Relaxed point defects in AlSbTe3 (R3m)

Each is one defect in a periodic cell, named by the atoms that it adds and removes. Nearby atoms may have rearranged, and its site needn't be the most stable one. Unless it was free, the lattice is the bulk crystal's, which may come from another functional.

One interstitial H atom (Al10HSb10Te30, charge +1), loosely relaxed in r2SCAN+rVV10:
51
Lattice="10.6071 -3.6744 0 -4.2428 2.4496 -10.6191 0 14.6976 0" pbc="T T T"
Te 6.297 -1.195 -10.589
Te -0.006 2.464 -10.598
Te 4.238 2.494 -10.552
Te -2.139 6.223 -10.599
Te 2.11 6.18 -10.575
Te 6.355 6.181 -10.564
Te 4.212 9.847 -10.527
Te -0.001 9.851 -10.522
Te -2.145 13.527 -10.531
Te 2.103 13.5 -10.509
Al -2.145 3.747 -9.59
Al 2.114 3.724 -9.452
Al 4.226 0.053 -9.391
Al 6.35 3.74 -9.41
Al 0.003 7.386 -9.407
Al 4.242 7.386 -9.426
Al -2.13 11.073 -9.409
Al 2.118 11.066 -9.371
Al 6.339 11.067 -9.378
Al 0 14.735 -9.398
H -1.164 2.221 -7.123
Te -2.086 3.722 -7.022
Te 6.438 3.551 -6.877
Te 2.109 3.712 -6.913
Te -0.004 7.375 -6.87
Te 4.203 7.395 -6.879
Te -2.14 11.055 -6.872
Te -0.124 14.789 -6.857
Te 4.273 0.03 -6.847
Te 2.063 11.072 -6.822
Te 6.408 11.131 -6.84
Sb 2.086 1.189 -5.088
Sb 4.297 4.881 -5.083
Sb 8.451 4.926 -4.992
Sb 6.302 8.609 -5.045
Sb 4.181 12.218 -5.014
Sb 0.026 4.938 -4.92
Sb 2.079 8.587 -4.919
Sb -0.036 12.271 -4.904
Sb 6.342 1.189 -4.674
Sb 8.436 -2.402 -4.544
Te 2.155 6.088 -3.284
Te 6.349 6.147 -3.3
Te 4.223 9.794 -3.255
Te 2.106 13.491 -3.274
Te 0.082 2.47 -3.165
Te 4.244 2.457 -3.235
Te 8.53 2.486 -3.185
Te -0.027 9.826 -3.22
Te 8.437 9.801 -3.143
Te 6.29 -1.242 -3.002

One interstitial H atom (Al10HSb10Te30, charge -1), relaxed in r2SCAN+rVV10:
51
Lattice="10.6071 -3.6744 0 -4.2428 2.4496 -10.6191 0 14.6976 0" pbc="T T T"
Te 0.045 2.442 -10.564
Te 2.103 6.114 -10.567
Te 6.341 6.126 -10.557
Te -2.131 6.151 -10.589
Te -0.094 9.794 -10.581
Te 4.245 2.308 -10.473
Te -2.29 13.549 -10.459
Al 2.214 3.639 -9.455
Al 6.293 3.64 -9.46
Al -2.07 3.692 -9.486
Al 4.224 7.348 -9.45
Al 2.06 11.01 -9.506
Al -0.021 7.357 -9.44
Al -2.164 11.093 -9.422
Al 5.943 11.353 -9.388
Al -0.083 14.673 -9.445
Al 4.312 13.99 -9.327
H 4.491 12.309 -8.938
Te 2.13 11.086 -6.951
Te 4.247 0.143 -6.908
Te -2.137 3.73 -6.941
Te 2.087 3.699 -6.906
Te 6.405 3.724 -6.909
Te 0.018 7.433 -6.903
Te 4.249 7.431 -6.908
Te 6.418 11.021 -6.883
Te -2.126 11.081 -6.872
Te 0.031 14.752 -6.895
Sb 4.222 4.911 -5.096
Sb 4.301 12.348 -5.131
Sb 8.502 -2.401 -5.018
Sb 8.498 4.948 -4.976
Sb -0.003 4.964 -5.029
Sb 0.02 12.289 -4.979
Sb 2.099 1.235 -4.874
Sb 6.388 1.266 -4.94
Sb 2.151 8.64 -4.948
Sb 6.345 8.58 -4.883
Te 6.39 -1.211 -3.286
Te 0.001 2.51 -3.259
Te 4.271 2.49 -3.255
Te 2.134 6.135 -3.314
Te 6.354 6.105 -3.264
Te 8.513 9.831 -3.259
Te 8.511 2.465 -3.242
Te 0.025 9.825 -3.242
Te 4.244 9.828 -3.24
Te 2.153 13.478 -3.246
Te 0.149 0.083 -0.189
Te 8.395 7.31 -0.03
Te 6.258 10.993 -0.021
